Relaxed structures from a DFT study of 1-methoxy-2-methyl-2-propanol adsorbed on bare Cu(111)

They can include metastable forms and reference structures, such as a clean host or a free molecule. Learned potentials proposed many of the starting structures, and made any amorphous part.

A slab (C5Cu64H12O2), relaxed in r2SCAN+rVV10 with the first 32 atoms held:
83
Lattice="10.07 0 0 -5.035 8.7209 0 0 0 27" pbc="T T F"
Cu 0 1.454 5
Cu 2.518 1.454 5
Cu 5.035 1.454 5
Cu 7.553 1.454 5
Cu -1.259 3.634 5
Cu 1.259 3.634 5
Cu 3.776 3.634 5
Cu 6.294 3.634 5
Cu -2.518 5.814 5
Cu 0 5.814 5
Cu 2.518 5.814 5
Cu 5.035 5.814 5
Cu -3.776 7.994 5
Cu -1.259 7.994 5
Cu 1.259 7.994 5
Cu 3.776 7.994 5
Cu 1.259 0.727 7.056
Cu 3.776 0.727 7.056
Cu 6.294 0.727 7.056
Cu 8.811 0.727 7.056
Cu 0 2.907 7.056
Cu 2.518 2.907 7.056
Cu 5.035 2.907 7.056
Cu 7.553 2.907 7.056
Cu -1.259 5.087 7.056
Cu 1.259 5.087 7.056
Cu 3.776 5.087 7.056
Cu 6.294 5.087 7.056
Cu -2.518 7.267 7.056
Cu 0 7.267 7.056
Cu 2.518 7.267 7.056
Cu 5.035 7.267 7.056
Cu 2.48 0.019 9.092
Cu 4.997 0.022 9.096
Cu 7.518 0.021 9.091
Cu 10.034 0.021 9.091
Cu 1.222 2.2 9.09
Cu 3.74 2.2 9.095
Cu 6.255 2.202 9.098
Cu 8.776 2.2 9.094
Cu -0.037 4.396 9.123
Cu 2.483 4.381 9.092
Cu 5 4.382 9.096
Cu 7.515 4.38 9.091
Cu -1.283 6.556 9.121
Cu 1.208 6.555 9.123
Cu 3.74 6.562 9.09
Cu 6.255 6.565 9.084
Cu -0.044 1.476 11.119
Cu 2.473 1.477 11.13
Cu 4.988 1.484 11.134
Cu 7.504 1.479 11.128
Cu -1.321 3.648 11.114
Cu 1.228 3.643 11.112
Cu 3.737 3.656 11.127
Cu 6.244 3.659 11.136
Cu -2.592 5.836 11.097
Cu 2.492 5.837 11.108
Cu 4.99 5.842 11.129
Cu -3.823 8.019 11.124
Cu -1.312 8.037 11.119
Cu 1.22 8.041 11.111
Cu 3.733 8.022 11.12
Cu -0.034 5.839 11.239
H -1.174 5.354 13.445
O -0.361 5.883 13.395
H 2.325 5.771 13.464
H -0.101 1.605 13.614
H 1.152 3.66 13.571
H 8.343 1.665 14.337
H 1.691 7.219 14.267
C 1.811 6.138 14.361
C -0.696 1.998 14.454
O -0.706 3.412 14.451
C 0.594 3.959 14.481
C 0.463 5.474 14.526
H 2.447 5.927 15.223
H -0.279 1.612 15.393
H 1.153 3.598 15.357
C -0.242 5.939 15.794
H -0.366 7.022 15.767
H -1.222 5.47 15.881
H 0.346 5.673 16.674

A slab (C5Cu64H12O2), relaxed in r2SCAN+rVV10 with the first 32 atoms held:
83
Lattice="10.07 0 0 -5.035 8.7209 0 0 0 27" pbc="T T F"
Cu 0 1.454 5
Cu 2.518 1.454 5
Cu 5.035 1.454 5
Cu 7.553 1.454 5
Cu -1.259 3.634 5
Cu 1.259 3.634 5
Cu 3.776 3.634 5
Cu 6.294 3.634 5
Cu -2.518 5.814 5
Cu 0 5.814 5
Cu 2.518 5.814 5
Cu 5.035 5.814 5
Cu -3.776 7.994 5
Cu -1.259 7.994 5
Cu 1.259 7.994 5
Cu 3.776 7.994 5
Cu 1.259 0.727 7.056
Cu 3.776 0.727 7.056
Cu 6.294 0.727 7.056
Cu 8.811 0.727 7.056
Cu 0 2.907 7.056
Cu 2.518 2.907 7.056
Cu 5.035 2.907 7.056
Cu 7.553 2.907 7.056
Cu -1.259 5.087 7.056
Cu 1.259 5.087 7.056
Cu 3.776 5.087 7.056
Cu 6.294 5.087 7.056
Cu -2.518 7.267 7.056
Cu 0 7.267 7.056
Cu 2.518 7.267 7.056
Cu 5.035 7.267 7.056
Cu 2.48 0.02 9.089
Cu 4.999 0.022 9.096
Cu 7.515 0.02 9.098
Cu 10.033 0.02 9.091
Cu 1.221 2.217 9.122
Cu 3.741 2.202 9.095
Cu 6.256 2.202 9.096
Cu 8.773 2.201 9.093
Cu -0.025 4.375 9.123
Cu 2.469 4.375 9.12
Cu 4.997 4.383 9.093
Cu 7.514 4.382 9.09
Cu -1.297 6.561 9.092
Cu 1.22 6.564 9.09
Cu 3.744 6.563 9.086
Cu 6.256 6.561 9.091
Cu -0.059 1.465 11.107
Cu 2.485 1.462 11.111
Cu 4.992 1.478 11.132
Cu 7.499 1.478 11.129
Cu -1.327 3.656 11.113
Cu 3.747 3.659 11.118
Cu 6.244 3.66 11.13
Cu -2.568 5.841 11.118
Cu 4.989 5.842 11.126
Cu -0.05 5.862 11.115
Cu 2.481 5.866 11.094
Cu -3.822 8.017 11.12
Cu -1.306 8.023 11.126
Cu 1.211 8.024 11.136
Cu 3.73 8.021 11.13
Cu 1.207 3.65 11.239
O 1.425 3.909 13.393
H 1.373 4.877 13.446
H -0.034 1.647 13.475
H -1.255 3.724 13.606
H -2.383 5.843 13.65
H 1.551 1.458 14.247
C 0.56 1.901 14.362
H -1.498 7.217 14.356
C 0.672 3.398 14.532
C -0.701 4.053 14.506
O -0.512 5.451 14.472
C -1.735 6.161 14.481
H 0.073 1.455 15.232
H -1.282 3.756 15.393
H -2.27 6.005 15.427
H 2.443 3.325 15.748
C 1.447 3.766 15.79
H 1.54 4.848 15.881
H 0.932 3.39 16.676

A slab (C5Cu64H12O2), relaxed in r2SCAN+rVV10 with the first 32 atoms held:
83
Lattice="10.07 0 0 -5.035 8.7209 0 0 0 27" pbc="T T F"
Cu 0 1.454 5
Cu 2.518 1.454 5
Cu 5.035 1.454 5
Cu 7.553 1.454 5
Cu -1.259 3.634 5
Cu 1.259 3.634 5
Cu 3.776 3.634 5
Cu 6.294 3.634 5
Cu -2.518 5.814 5
Cu 0 5.814 5
Cu 2.518 5.814 5
Cu 5.035 5.814 5
Cu -3.776 7.994 5
Cu -1.259 7.994 5
Cu 1.259 7.994 5
Cu 3.776 7.994 5
Cu 1.259 0.727 7.056
Cu 3.776 0.727 7.056
Cu 6.294 0.727 7.056
Cu 8.811 0.727 7.056
Cu 0 2.907 7.056
Cu 2.518 2.907 7.056
Cu 5.035 2.907 7.056
Cu 7.553 2.907 7.056
Cu -1.259 5.087 7.056
Cu 1.259 5.087 7.056
Cu 3.776 5.087 7.056
Cu 6.294 5.087 7.056
Cu -2.518 7.267 7.056
Cu 0 7.267 7.056
Cu 2.518 7.267 7.056
Cu 5.035 7.267 7.056
Cu 2.481 0.022 9.096
Cu 4.997 0.021 9.098
Cu 7.516 0.02 9.091
Cu 10.032 0.021 9.089
Cu 1.223 2.202 9.095
Cu 3.738 2.202 9.096
Cu 6.255 2.201 9.093
Cu 8.774 2.217 9.123
Cu -0.049 4.375 9.12
Cu 2.479 4.383 9.093
Cu 4.997 4.383 9.09
Cu 7.527 4.375 9.123
Cu -1.298 6.564 9.09
Cu 1.226 6.563 9.086
Cu 3.738 6.562 9.091
Cu 6.255 6.561 9.092
Cu -0.034 1.463 11.112
Cu 2.473 1.478 11.132
Cu 4.981 1.478 11.129
Cu 7.493 1.466 11.108
Cu 1.229 3.659 11.119
Cu 3.726 3.661 11.13
Cu 6.224 3.657 11.113
Cu 2.471 5.842 11.126
Cu 4.983 5.841 11.117
Cu -2.568 5.862 11.115
Cu -0.037 5.866 11.094
Cu -3.824 8.024 11.126
Cu -1.307 8.024 11.136
Cu 1.212 8.021 11.13
Cu 3.73 8.018 11.12
Cu -1.312 3.651 11.239
O -1.1 3.918 13.395
H -1.142 4.888 13.441
H 7.501 1.668 13.488
H 6.286 3.752 13.601
H 5.159 5.88 13.647
H 9.077 1.476 14.276
H -4.011 7.254 14.332
C 8.088 1.925 14.378
C -1.862 3.424 14.535
C 6.839 4.087 14.5
O -3.033 5.483 14.453
C 5.818 6.201 14.469
H 7.59 1.491 15.247
H 6.255 3.801 15.388
H 5.292 6.055 15.421
H -0.095 3.352 15.76
C -1.089 3.798 15.793
H -0.991 4.881 15.874
H -1.61 3.433 16.681

A slab (C5Cu64H12O2), relaxed in r2SCAN+rVV10 with the first 32 atoms held:
83
Lattice="10.07 0 0 -5.035 8.7209 0 0 0 27" pbc="T T F"
Cu 0 1.454 5
Cu 2.518 1.454 5
Cu 5.035 1.454 5
Cu 7.553 1.454 5
Cu -1.259 3.634 5
Cu 1.259 3.634 5
Cu 3.776 3.634 5
Cu 6.294 3.634 5
Cu -2.518 5.814 5
Cu 0 5.814 5
Cu 2.518 5.814 5
Cu 5.035 5.814 5
Cu -3.776 7.994 5
Cu -1.259 7.994 5
Cu 1.259 7.994 5
Cu 3.776 7.994 5
Cu 1.259 0.727 7.056
Cu 3.776 0.727 7.056
Cu 6.294 0.727 7.056
Cu 8.811 0.727 7.056
Cu 0 2.907 7.056
Cu 2.518 2.907 7.056
Cu 5.035 2.907 7.056
Cu 7.553 2.907 7.056
Cu -1.259 5.087 7.056
Cu 1.259 5.087 7.056
Cu 3.776 5.087 7.056
Cu 6.294 5.087 7.056
Cu -2.518 7.267 7.056
Cu 0 7.267 7.056
Cu 2.518 7.267 7.056
Cu 5.035 7.267 7.056
Cu 2.48 0.022 9.098
Cu 4.999 0.023 9.097
Cu 7.515 0.021 9.094
Cu 10.031 0.022 9.093
Cu 1.221 2.202 9.095
Cu 3.739 2.203 9.098
Cu 6.257 2.201 9.095
Cu 8.773 2.203 9.097
Cu -0.038 4.381 9.098
Cu 2.481 4.383 9.097
Cu 4.996 4.382 9.096
Cu 7.515 4.382 9.101
Cu -1.297 6.562 9.102
Cu 1.223 6.563 9.095
Cu 3.738 6.563 9.095
Cu 6.256 6.562 9.1
Cu -0.047 1.48 11.123
Cu 2.469 1.486 11.125
Cu 4.988 1.484 11.127
Cu 7.503 1.478 11.124
Cu -1.305 3.658 11.131
Cu 1.215 3.66 11.126
Cu 3.727 3.662 11.132
Cu 6.239 3.657 11.121
Cu -2.567 5.841 11.133
Cu -0.039 5.842 11.122
Cu 2.471 5.841 11.13
Cu 4.981 5.84 11.123
Cu -3.829 8.025 11.122
Cu -1.303 8.027 11.125
Cu 1.215 8.022 11.127
Cu 3.727 8.022 11.127
H -2.485 5.926 13.314
H -1.323 3.691 13.386
H -1.302 8.218 13.459
H -3.857 8.087 13.633
C -2.437 5.855 14.429
C -1.259 3.829 14.486
C -1.246 8.066 14.548
C -3.749 7.947 14.716
H -0.322 3.398 14.832
O -1.255 5.196 14.816
H 6.749 5.295 14.765
H -0.306 7.558 14.765
H 7.96 3.305 14.938
H 3.79 0.326 15.025
C -2.44 7.253 15.037
H 5.473 7.365 15.079
H 1.264 0.209 15.189
O -2.391 7.124 16.461
H -1.64 6.552 16.659

A slab (C5Cu64H12O2), relaxed in rev-vdW-DF2 with the first 32 atoms held:
83
Lattice="10.204 0 0 -5.102 8.8369 0 0 0 27.3591" pbc="T T F"
Cu 0 1.473 5.066
Cu 2.551 1.473 5.066
Cu 5.102 1.473 5.066
Cu 7.653 1.473 5.066
Cu -1.276 3.682 5.066
Cu 1.276 3.682 5.066
Cu 3.826 3.682 5.066
Cu 6.378 3.682 5.066
Cu -2.551 5.891 5.066
Cu 0 5.891 5.066
Cu 2.551 5.891 5.066
Cu 5.102 5.891 5.066
Cu -3.826 8.1 5.066
Cu -1.276 8.1 5.066
Cu 1.276 8.1 5.066
Cu 3.826 8.1 5.066
Cu 1.276 0.737 7.15
Cu 3.826 0.737 7.15
Cu 6.378 0.737 7.15
Cu 8.928 0.737 7.15
Cu 0 2.946 7.15
Cu 2.551 2.946 7.15
Cu 5.102 2.946 7.15
Cu 7.653 2.946 7.15
Cu -1.276 5.155 7.15
Cu 1.276 5.155 7.15
Cu 3.826 5.155 7.15
Cu 6.378 5.155 7.15
Cu -2.551 7.364 7.15
Cu 0 7.364 7.15
Cu 2.552 7.364 7.15
Cu 5.102 7.364 7.15
Cu 2.516 0.017 9.212
Cu 5.066 0.019 9.214
Cu 7.62 0.018 9.209
Cu 10.17 0.018 9.21
Cu 1.242 2.227 9.208
Cu 3.792 2.227 9.215
Cu 6.341 2.229 9.216
Cu 8.895 2.227 9.21
Cu 2.518 4.436 9.21
Cu 5.068 4.438 9.215
Cu 7.617 4.436 9.208
Cu -0.035 4.452 9.239
Cu -1.298 6.641 9.24
Cu 1.226 6.64 9.241
Cu 3.793 6.647 9.208
Cu 6.34 6.65 9.204
Cu -2.621 5.91 11.245
Cu -0.04 1.492 11.266
Cu 2.509 1.493 11.28
Cu 5.059 1.499 11.282
Cu 7.609 1.494 11.274
Cu -1.333 3.693 11.257
Cu 1.247 3.688 11.259
Cu 3.789 3.701 11.277
Cu 6.332 3.704 11.284
Cu 2.528 5.91 11.254
Cu 5.059 5.915 11.279
Cu -3.87 8.122 11.274
Cu -1.324 8.138 11.268
Cu 1.241 8.141 11.26
Cu 3.787 8.124 11.27
Cu -0.03 5.911 11.387
H -1.211 5.402 13.636
O -0.397 5.952 13.604
H 2.287 5.818 13.694
H 1.075 3.7 13.837
H -0.251 1.673 13.86
H 1.671 7.287 14.499
C 1.774 6.196 14.596
H 8.347 1.762 14.655
C -0.808 2.076 14.73
O -0.793 3.496 14.735
C 0.522 4.028 14.747
C 0.41 5.552 14.759
H 2.409 5.977 15.467
H 1.081 3.676 15.638
H -0.36 1.673 15.657
C -0.303 6.055 16.014
H -0.413 7.147 15.964
H -1.299 5.6 16.103
H 0.276 5.798 16.914

A slab (C5Cu64H12O2), relaxed in vdW-DF2 with the first 32 atoms held:
83
Lattice="10.6168 0 0 -5.3084 9.1944 0 0 0 28.4661" pbc="T T F"
Cu 0 1.533 5.271
Cu 2.655 1.533 5.271
Cu 5.308 1.533 5.271
Cu 7.963 1.533 5.271
Cu -1.327 3.831 5.271
Cu 1.327 3.831 5.271
Cu 3.981 3.831 5.271
Cu 6.636 3.831 5.271
Cu -2.655 6.13 5.271
Cu 0 6.13 5.271
Cu 2.655 6.13 5.271
Cu 5.308 6.13 5.271
Cu -3.981 8.428 5.271
Cu -1.327 8.428 5.271
Cu 1.327 8.428 5.271
Cu 3.981 8.428 5.271
Cu 1.327 0.766 7.439
Cu 3.981 0.766 7.439
Cu 6.636 0.766 7.439
Cu 9.289 0.766 7.439
Cu 0 3.065 7.439
Cu 2.655 3.065 7.439
Cu 5.308 3.065 7.439
Cu 7.963 3.065 7.439
Cu -1.327 5.363 7.439
Cu 1.327 5.363 7.439
Cu 3.981 5.363 7.439
Cu 6.636 5.363 7.439
Cu -2.655 7.662 7.439
Cu 0 7.662 7.439
Cu 2.655 7.662 7.439
Cu 5.308 7.662 7.439
Cu 2.628 0.013 9.583
Cu 5.283 0.015 9.586
Cu 7.941 0.014 9.58
Cu 10.594 0.014 9.584
Cu 1.303 2.311 9.579
Cu 3.957 2.312 9.587
Cu 6.609 2.314 9.588
Cu 9.267 2.312 9.581
Cu -0.024 4.627 9.61
Cu 2.632 4.61 9.579
Cu 5.284 4.612 9.588
Cu 7.936 4.61 9.579
Cu -1.34 6.905 9.611
Cu 1.289 6.905 9.612
Cu 3.959 6.912 9.579
Cu 6.608 6.914 9.576
Cu -0.023 1.546 11.735
Cu 2.628 1.547 11.747
Cu 7.938 1.548 11.739
Cu 5.283 1.552 11.747
Cu -1.366 3.837 11.718
Cu 1.315 3.829 11.721
Cu 3.96 3.843 11.744
Cu 6.606 3.845 11.748
Cu -2.708 6.141 11.708
Cu 2.65 6.14 11.716
Cu 5.282 6.146 11.746
Cu -4.009 8.444 11.743
Cu 3.96 8.445 11.74
Cu -1.36 8.461 11.728
Cu 1.312 8.463 11.723
Cu -0.01 6.144 11.833
H -1.238 5.801 14.279
O -0.387 6.279 14.253
H 2.284 6.015 14.449
H -0.487 1.968 14.629
H 0.96 3.941 14.64
H 1.729 7.521 15.198
C 1.776 6.436 15.32
H 8.518 2.149 15.369
C -1.044 2.401 15.469
O -0.96 3.842 15.459
C 0.399 4.325 15.505
C 0.363 5.864 15.467
H 2.371 6.211 16.209
H -0.652 1.997 16.411
H 0.894 3.98 16.425
H -0.401 7.538 16.612
C -0.361 6.451 16.694
H -1.379 6.064 16.764
H 0.17 6.187 17.613

The free adsorbate (C5H12O2), relaxed in rev-vdW-DF2:
19
C5H12O2
C 2.692 -0.758 -0.047
O 1.325 -0.713 -0.413
C 0.585 0.223 0.36
C -0.828 0.308 -0.221
C -1.606 1.418 0.47
C -1.552 -1.036 -0.1
O -0.727 0.689 -1.605
H 2.814 -1.075 1.006
H 3.174 0.229 -0.175
H 3.182 -1.489 -0.701
H 1.064 1.22 0.305
H 0.554 -0.095 1.423
H -1.728 1.204 1.542
H -1.088 2.381 0.354
H -2.603 1.507 0.018
H -1.678 -1.324 0.955
H -0.983 -1.828 -0.606
H -2.544 -0.962 -0.565
H -0.055 0.103 -2

The free adsorbate (C5H12O2), relaxed in vdW-DF2:
19
C5H12O2
C 2.734 -0.771 -0.033
O 1.344 -0.731 -0.405
C 0.589 0.232 0.365
C -0.835 0.31 -0.217
C -1.624 1.428 0.479
C -1.563 -1.045 -0.106
O -0.744 0.71 -1.623
H 2.85 -1.06 1.018
H 3.21 0.204 -0.189
H 3.208 -1.515 -0.669
H 1.069 1.216 0.296
H 0.56 -0.075 1.421
H -1.743 1.212 1.544
H -1.112 2.385 0.368
H -2.614 1.515 0.03
H -1.674 -1.343 0.941
H -1.006 -1.826 -0.625
H -2.555 -0.966 -0.553
H -0.093 0.122 -2.041
